Relaxed structures: Fm-3m NbN(100) on R-3m KLaO2(0001)

10 cells of NbN(100) on 8 of KLaO2(0001), with [011] along [1-100]; the film is strained by +3.0% and −4.9% in the plane and +0.6% along its normal. The learned potential PET-MAD placed the film on the substrate, for up to three pairs of terminations. DFT then relaxed up to 6 Å on each side of the interface, with the rest of the substrate held and the rest of the film rigid, and the same atoms of each slab alone.

The interface (24 K, 24 La, 60 N, 60 Nb and 48 O atoms), relaxed in r2SCAN+rVV10:
216
Lattice="-5.5549 -3.2071 0 7.4066 -12.8286 0 0 0 46.08" pbc="T T F"
K 3.538 -12.926 6.86
K 1.686 -9.719 6.86
K -0.166 -6.512 6.86
K -2.017 -3.305 6.86
O 3.591 -10.754 8.423
O 1.739 -7.547 8.423
O -0.113 -4.34 8.423
O -1.964 -1.133 8.423
O 1.909 -13.863 8.618
O 0.058 -10.656 8.618
O -1.794 -7.449 8.618
O -3.646 -4.242 8.618
La 5.559 -11.754 9.561
La 3.707 -8.546 9.561
La 1.856 -5.339 9.561
La 0.004 -2.132 9.561
La 3.687 -14.972 9.802
La 1.835 -11.765 9.802
La -0.016 -8.558 9.802
La -1.868 -5.351 9.802
O 3.746 -12.802 10.937
O 5.494 -9.658 10.858
O 1.894 -9.595 10.937
O 3.642 -6.451 10.858
O 0.042 -6.388 10.937
O -1.809 -3.181 10.937
O 1.79 -3.244 10.858
O -0.061 -0.036 10.858
K 1.852 -13.898 12.763
K 0 -10.69 12.763
K 3.703 -10.691 12.763
K -1.852 -7.483 12.763
K 1.852 -7.483 12.763
K -3.703 -4.276 12.763
K 0 -4.276 12.763
K -1.852 -1.069 12.763
O 1.852 -11.759 14.647
O 5.555 -11.759 14.647
O 0 -8.552 14.647
O 3.703 -8.552 14.647
O -1.852 -5.345 14.647
O 1.852 -5.345 14.647
O -3.703 -2.138 14.647
O 0 -2.138 14.647
La 3.703 -12.829 15.846
La 1.852 -9.621 15.846
La 5.555 -9.621 15.846
La 0 -6.414 15.846
La 3.703 -6.414 15.846
La -1.852 -3.207 15.846
La 1.852 -3.207 15.846
La 0 0 15.846
O 1.852 -13.898 17.045
O 0 -10.69 17.045
O 3.703 -10.691 17.045
O -1.852 -7.483 17.045
O 1.852 -7.483 17.045
O -3.703 -4.276 17.045
O 0 -4.276 17.045
O -1.852 -1.069 17.045
K 1.852 -11.759 18.929
K 5.555 -11.759 18.929
K 0 -8.552 18.929
K 3.703 -8.552 18.929
K -1.852 -5.345 18.929
K 1.852 -5.345 18.929
K -3.703 -2.138 18.929
K 0 -2.138 18.929
O 3.662 -12.853 20.754
O 1.809 -9.646 20.753
O -0.042 -6.438 20.755
O -1.893 -3.231 20.756
O 0.08 -12.782 20.855
O -1.771 -9.575 20.855
O -3.624 -6.368 20.858
O -5.476 -3.162 20.858
La 3.724 -10.679 21.871
La 1.872 -7.471 21.87
La 0.019 -4.264 21.876
La -1.832 -1.059 21.876
La 1.852 -13.898 22.154
La 0 -10.69 22.153
La -1.852 -7.482 22.154
La -3.703 -4.276 22.159
O 5.492 -11.794 23.065
O 3.642 -8.587 23.059
O 1.791 -5.382 23.064
O -0.063 -2.175 23.072
O 1.994 -11.677 23.274
O 0.143 -8.47 23.276
O -1.711 -5.263 23.273
O -3.562 -2.058 23.272
K 3.895 -12.711 24.818
K 2.046 -9.508 24.816
K 0.196 -6.308 24.816
K -1.65 -3.09 24.837
N 3.705 -11.859 27.712
N -0.545 -10.91 27.707
N 0.756 -6.752 27.729
N -2.185 -1.613 27.743
N 0.969 -13.48 27.789
N 2.245 -9.29 27.765
N -2.022 -8.307 27.78
N -3.492 -5.782 27.8
N -0.728 -4.145 27.751
N -4.99 -3.189 27.797
Nb 3.099 -13.956 28.119
Nb 5.837 -12.344 28.122
Nb 1.569 -11.387 28.107
Nb 4.398 -9.779 28.095
Nb 0.088 -8.838 28.109
Nb 2.908 -7.184 28.092
Nb -1.369 -6.23 28.118
Nb 1.397 -4.659 28.126
Nb -0.039 -2.061 28.122
Nb -2.873 -3.693 28.154
Nb 2.291 -9.293 30.047
Nb 0.948 -13.364 30.076
Nb 3.825 -11.88 30.067
Nb -0.476 -10.849 30.072
Nb -1.909 -8.395 30.078
Nb 0.787 -6.613 30.069
Nb -3.485 -5.619 30.111
Nb -0.585 -4.234 30.085
Nb -4.848 -3.262 30.114
Nb -2.195 -1.454 30.078
N 3.049 -13.944 30.226
N 5.996 -12.258 30.232
N 1.683 -11.342 30.237
N 4.389 -9.745 30.227
N 0.22 -8.748 30.233
N 2.907 -7.225 30.218
N -1.389 -6.275 30.223
N 1.57 -4.558 30.229
N -2.673 -3.581 30.245
N -0.112 -2.101 30.225
N 0.925 -13.459 32.298
N 3.718 -11.865 32.29
N -0.544 -10.904 32.289
N 2.229 -9.308 32.285
N -2.019 -8.362 32.298
N 0.759 -6.729 32.294
N -3.503 -5.757 32.323
N -0.711 -4.19 32.304
N -4.976 -3.213 32.324
N -2.217 -1.579 32.299
Nb 3.034 -13.953 32.543
Nb 5.839 -12.344 32.534
Nb 1.566 -11.397 32.546
Nb 0.094 -8.826 32.541
Nb -1.394 -6.289 32.544
Nb 1.408 -4.652 32.528
Nb -2.836 -3.675 32.514
Nb -0.111 -2.104 32.542
Nb 4.329 -9.79 32.551
Nb 2.857 -7.248 32.55
N 3.407 -13.756 34.607
Nb 1.277 -13.275 34.607
N 6.184 -12.153 34.607
Nb 4.055 -11.672 34.607
N 1.925 -11.191 34.607
Nb -0.204 -10.71 34.607
N 4.703 -9.587 34.607
Nb 2.573 -9.106 34.607
N 0.444 -8.625 34.607
Nb -1.685 -8.144 34.607
N 3.222 -7.021 34.607
Nb 1.092 -6.54 34.607
N -1.037 -6.059 34.607
Nb -3.167 -5.578 34.607
N 1.74 -4.456 34.607
Nb -0.389 -3.974 34.607
N -2.519 -3.493 34.607
Nb -4.648 -3.012 34.607
N 0.259 -1.89 34.607
Nb -1.871 -1.409 34.607
N 1.282 -13.279 36.777
N 4.06 -11.676 36.777
N -0.199 -10.713 36.777
N 2.578 -9.11 36.777
N -1.68 -8.148 36.777
N 1.097 -6.544 36.777
N -3.162 -5.582 36.777
N -0.384 -3.978 36.777
N -4.643 -3.016 36.777
N -1.866 -1.413 36.777
Nb 3.412 -13.76 36.976
Nb 6.19 -12.156 36.976
Nb 1.931 -11.194 36.976
Nb 4.709 -9.591 36.976
Nb 0.45 -8.628 36.976
Nb 3.227 -7.025 36.976
Nb -1.031 -6.063 36.976
Nb 1.746 -4.459 36.976
Nb -2.513 -3.497 36.976
Nb 0.265 -1.894 36.976
Nb 1.285 -13.282 38.907
Nb 4.062 -11.678 38.907
Nb -0.197 -10.716 38.907
Nb 2.581 -9.112 38.907
Nb -1.678 -8.15 38.907
Nb 1.099 -6.547 38.907
Nb -3.159 -5.584 38.907
Nb -0.382 -3.981 38.907
Nb -4.641 -3.019 38.907
Nb -1.863 -1.415 38.907
N 3.416 -13.76 39.178
N 6.193 -12.156 39.178
N 1.935 -11.194 39.178
N 4.712 -9.591 39.178
N 0.453 -8.628 39.178
N 3.231 -7.025 39.178
N -1.028 -6.063 39.178
N 1.749 -4.459 39.178
N -2.51 -3.497 39.178
N 0.268 -1.893 39.178

The strained slab of Fm-3m NbN(100) alone (60 N and 60 Nb atoms), relaxed in r2SCAN+rVV10:
120
Lattice="-5.5549 -3.2071 0 7.4066 -12.8286 0 0 0 25.6" pbc="T T F"
N 0.926 -13.476 7.016
N -2.218 -1.587 7.03
N 3.715 -11.862 7.088
N -0.55 -10.884 7.098
N 2.239 -9.314 7.053
N -2.005 -8.349 7.082
N 0.75 -6.708 7.094
N -3.507 -5.743 7.071
N -0.706 -4.178 7.082
N -4.971 -3.214 7.082
Nb 3.053 -13.947 7.408
Nb 5.857 -12.352 7.403
Nb 1.574 -11.402 7.417
Nb 4.365 -9.771 7.41
Nb 0.136 -8.798 7.42
Nb 2.866 -7.22 7.431
Nb -1.394 -6.256 7.431
Nb 1.437 -4.622 7.422
Nb -2.823 -3.663 7.407
Nb -0.091 -2.084 7.416
Nb 0.996 -13.422 9.376
Nb 3.797 -11.827 9.37
Nb -0.42 -10.953 9.383
Nb 2.25 -9.183 9.39
Nb -2.029 -8.197 9.398
Nb 0.877 -6.809 9.398
Nb -3.393 -5.84 9.391
Nb -0.739 -4.026 9.387
Nb -4.977 -3.088 9.37
Nb -2.116 -1.636 9.374
N 3.16 -13.886 9.535
N 5.875 -12.326 9.537
N 1.704 -11.325 9.541
N 4.385 -9.765 9.541
N 0.072 -8.844 9.534
N 3.042 -7.131 9.536
N -1.219 -6.159 9.53
N 1.348 -4.676 9.531
N -2.899 -3.696 9.524
N 0.057 -1.992 9.525
N 0.931 -13.475 11.599
N 3.707 -11.875 11.602
N -0.543 -10.924 11.609
N 2.227 -9.297 11.614
N -2.037 -8.323 11.621
N 0.754 -6.751 11.618
N -3.507 -5.782 11.613
N -0.749 -4.152 11.61
N -5.007 -3.199 11.598
N -2.215 -1.61 11.599
Nb 3.046 -13.971 11.849
Nb 1.566 -11.398 11.846
Nb 0.07 -8.846 11.85
Nb 2.881 -7.214 11.827
Nb -1.378 -6.244 11.825
Nb 1.357 -4.667 11.849
Nb -0.092 -2.085 11.835
Nb 5.805 -12.365 11.858
Nb 4.334 -9.812 11.855
Nb -2.906 -3.701 11.854
N 3.398 -13.757 13.912
Nb 1.268 -13.276 13.912
N 6.175 -12.153 13.912
Nb 4.046 -11.672 13.912
N 1.916 -11.191 13.912
Nb -0.213 -10.71 13.912
N 4.694 -9.588 13.912
Nb 2.564 -9.106 13.912
N 0.435 -8.625 13.912
Nb -1.694 -8.144 13.912
N 3.213 -7.022 13.912
Nb 1.083 -6.541 13.912
N -1.046 -6.06 13.912
Nb -3.176 -5.579 13.912
N 1.731 -4.456 13.912
Nb -0.398 -3.975 13.912
N -2.527 -3.494 13.912
Nb -4.657 -3.013 13.912
N 0.25 -1.89 13.912
Nb -1.879 -1.409 13.912
N 1.273 -13.28 16.083
N 4.051 -11.676 16.083
N -0.208 -10.714 16.083
N 2.569 -9.11 16.083
N -1.689 -8.148 16.083
N 1.088 -6.545 16.083
N -3.171 -5.583 16.083
N -0.393 -3.979 16.083
N -4.652 -3.017 16.083
N -1.874 -1.413 16.083
Nb 3.404 -13.76 16.281
Nb 6.181 -12.157 16.281
Nb 1.922 -11.195 16.281
Nb 4.7 -9.591 16.281
Nb 0.441 -8.629 16.281
Nb 3.218 -7.025 16.281
Nb -1.04 -6.063 16.281
Nb 1.737 -4.46 16.281
Nb -2.522 -3.498 16.281
Nb 0.256 -1.894 16.281
Nb 1.276 -13.282 18.213
Nb 4.053 -11.679 18.213
Nb -0.206 -10.716 18.213
Nb 2.572 -9.113 18.213
Nb -1.687 -8.151 18.213
Nb 1.091 -6.547 18.213
Nb -3.168 -5.585 18.213
Nb -0.391 -3.981 18.213
Nb -4.65 -3.019 18.213
Nb -1.872 -1.416 18.213
N 3.407 -13.76 18.483
N 6.184 -12.157 18.483
N 1.926 -11.195 18.483
N 4.703 -9.591 18.483
N 0.444 -8.629 18.483
N 3.222 -7.025 18.483
N -1.037 -6.063 18.483
N 1.74 -4.46 18.483
N -2.518 -3.498 18.483
N 0.259 -1.894 18.483
